Relaxed structures: F-43m CdSe(110) on I-42d CdSnP2(101)

3 cells of CdSe(110) on 2 of CdSnP2(101), with [001] along [010]; the film is strained by +0.2% and −3.3% in the plane and +1.9% along its normal. The learned potential PET-MAD placed the film on the substrate, for up to three pairs of terminations. DFT then relaxed up to 6 Å on each side of the interface, with the rest of the substrate held and the rest of the film rigid, and the same atoms of each slab alone.

The strained slab of F-43m CdSe(110) alone (33 Cd and 33 Se atoms), relaxed in r2SCAN+rVV10:
66
Lattice="5.9115 0 0 0 12.987 0 0 0 35.84" pbc="T T F"
Se 1.146 4.074 6.719
Se 1.146 8.404 6.719
Se 1.146 12.733 6.718
Cd 2.349 1.911 7.445
Cd 2.349 6.24 7.445
Cd 2.349 10.569 7.445
Cd 5.777 4.071 9.001
Cd 5.777 8.401 9.001
Cd 5.777 12.73 9
Se 4.27 1.906 9.181
Se 4.27 6.236 9.181
Se 4.27 10.565 9.181
Se 1.277 4.066 11.279
Se 1.277 8.395 11.279
Se 1.276 12.725 11.278
Cd 2.782 1.901 11.368
Cd 2.782 6.23 11.368
Cd 2.782 10.56 11.368
Se 4.28 1.897 13.518
Cd 5.784 4.062 13.519
Se 4.28 6.226 13.518
Cd 5.784 8.391 13.519
Se 4.28 10.555 13.518
Cd 5.784 12.72 13.519
Cd 2.828 1.897 15.72
Se 1.324 4.062 15.72
Cd 2.828 6.226 15.72
Se 1.324 8.391 15.72
Cd 2.828 10.555 15.72
Se 1.324 12.72 15.72
Se 4.28 1.897 17.921
Cd 5.784 4.062 17.922
Se 4.28 6.226 17.921
Cd 5.784 8.391 17.922
Se 4.28 10.555 17.921
Cd 5.784 12.72 17.922
Cd 2.828 1.897 20.123
Se 1.324 4.062 20.123
Cd 2.828 6.226 20.123
Se 1.324 8.391 20.123
Cd 2.828 10.555 20.123
Se 1.324 12.72 20.123
Se 4.28 1.897 22.325
Cd 5.784 4.062 22.325
Se 4.28 6.226 22.325
Cd 5.784 8.391 22.325
Se 4.28 10.555 22.325
Cd 5.784 12.72 22.325
Cd 2.784 1.905 24.476
Cd 2.784 6.234 24.476
Cd 2.784 10.563 24.476
Se 1.28 4.07 24.561
Se 1.28 8.399 24.561
Se 1.28 12.728 24.561
Se 4.28 1.914 26.658
Se 4.28 6.243 26.658
Se 4.28 10.572 26.658
Cd 5.782 4.078 26.844
Cd 5.782 8.407 26.844
Cd 5.782 12.736 26.844
Cd 2.352 1.915 28.388
Cd 2.352 6.244 28.388
Cd 2.352 10.573 28.388
Se 1.15 4.079 29.122
Se 1.15 8.408 29.122
Se 1.15 12.737 29.122

The interface (53 Cd, 40 P, 33 Se and 20 Sn atoms), relaxed in r2SCAN+rVV10:
146
Lattice="5.9115 0 0 0 12.987 0 0 0 64" pbc="T T F"
P 2.355 7.151 7.294
Cd 2.759 9.719 8.063
P 1.536 12.006 8.104
Cd 5.034 3.222 8.207
P 3.956 5.86 8.224
Sn 3.137 1.017 8.733
Sn 0.231 7.298 8.902
P 1.375 2.85 9.513
P 4.79 9.378 9.533
Sn 0.167 11.456 10.165
Sn 2.785 4.839 10.315
P 4.396 0.248 10.84
P 1.484 6.83 11.011
Cd 3.107 8.804 11.482
Cd 5.879 2.18 11.58
P 4.369 4.184 12.184
P 1.477 10.684 12.206
Cd 0 6.143 12.873
Cd 2.956 12.637 12.873
P 1.478 1.631 13.572
P 4.434 8.124 13.572
Sn 2.956 3.569 14.188
Sn 0 10.063 14.188
P 1.524 5.529 14.846
P 4.48 12.022 14.846
Sn 0 0.995 15.504
Sn 2.956 7.489 15.504
P 4.434 2.934 16.121
P 1.478 9.427 16.121
Cd 0 4.915 16.82
Cd 2.956 11.408 16.82
P 1.431 0.381 17.478
P 4.387 6.874 17.478
Cd 2.956 2.341 18.136
Cd 0 8.834 18.136
P 1.478 4.321 18.835
P 4.434 10.815 18.835
Sn 2.956 6.26 19.452
Sn 0 12.753 19.452
P 4.48 1.726 20.11
P 1.524 8.22 20.11
Sn 0 3.686 20.768
Sn 2.956 10.179 20.768
P 4.434 5.625 21.384
P 1.478 12.118 21.384
Cd 2.956 1.112 22.084
Cd 0 7.605 22.084
P 1.431 3.072 22.742
P 4.387 9.565 22.742
Cd 2.956 5.031 23.4
Cd 0 11.525 23.4
P 4.434 0.519 24.099
P 1.478 7.012 24.099
Sn 0 2.457 24.716
Sn 2.956 8.951 24.716
P 4.48 4.417 25.373
P 1.524 10.911 25.373
Sn 0 6.377 26.032
Sn 2.956 12.87 26.032
P 1.478 1.822 26.648
P 4.434 8.315 26.648
Cd 2.956 3.803 27.347
Cd 0 10.296 27.347
P 4.396 12.222 28.008
P 1.397 5.757 28.055
Cd 5.869 1.207 28.6
Cd 2.928 7.76 28.626
P 4.399 3.206 29.338
P 1.471 9.708 29.375
Sn 5.751 5.191 29.981
Sn 3.091 11.507 30.055
P 1.7 0.637 30.413
P 4.417 7.212 30.647
Sn 2.87 2.678 31.237
Sn 0.38 8.79 31.515
P 4.772 10.877 31.924
P 1.215 4.501 32.007
Cd 0.005 0.123 32.099
Cd 2.543 6.749 32.355
P 4.26 1.768 33.144
Cd 5.519 3.829 33.981
Se 2.611 0.578 34.211
Cd 4.204 11.402 34.407
Se 3.514 5.497 34.59
Se 2.679 9.325 34.577
Cd 4.479 7.757 35.412
Se 0.03 11.987 36.474
Se 0.266 3.291 36.567
Cd 1.74 1.125 36.661
Cd 1.91 5.317 36.674
Cd 1.602 9.918 36.859
Se 0.445 7.533 37.083
Cd 4.786 3.266 38.839
Se 3.187 1.135 38.864
Se 3.22 9.848 38.94
Cd 4.761 11.994 38.851
Se 3.23 5.383 38.956
Cd 4.591 7.604 39.022
Cd 1.752 1.129 41.113
Se 0.247 3.294 41.112
Cd 1.752 5.458 41.113
Se 0.247 7.623 41.112
Cd 1.752 9.787 41.113
Se 0.247 11.952 41.112
Se 3.203 1.129 43.314
Cd 4.707 3.294 43.314
Se 3.203 5.458 43.314
Cd 4.707 7.623 43.314
Se 3.203 9.787 43.314
Cd 4.707 11.952 43.314
Cd 1.752 1.129 45.516
Se 0.247 3.294 45.516
Cd 1.752 5.458 45.516
Se 0.247 7.623 45.516
Cd 1.752 9.787 45.516
Se 0.247 11.952 45.516
Se 3.203 1.129 47.717
Cd 4.707 3.294 47.718
Se 3.203 5.458 47.717
Cd 4.707 7.623 47.718
Se 3.203 9.787 47.717
Cd 4.707 11.952 47.718
Cd 1.752 1.129 49.919
Se 0.247 3.294 49.919
Cd 1.752 5.458 49.919
Se 0.247 7.623 49.919
Cd 1.752 9.787 49.919
Se 0.247 11.952 49.919
Cd 4.663 3.301 52.07
Cd 4.663 7.63 52.07
Cd 4.663 11.96 52.07
Se 3.158 1.138 52.155
Se 3.158 5.467 52.155
Se 3.158 9.796 52.155
Se 0.247 3.31 54.252
Se 0.247 7.639 54.252
Se 0.247 11.968 54.252
Cd 1.749 1.145 54.438
Cd 1.749 5.474 54.438
Cd 1.749 9.803 54.438
Cd 4.231 3.312 55.982
Cd 4.231 7.641 55.982
Cd 4.231 11.97 55.982
Se 3.029 1.146 56.716
Se 3.029 5.475 56.716
Se 3.029 9.804 56.716
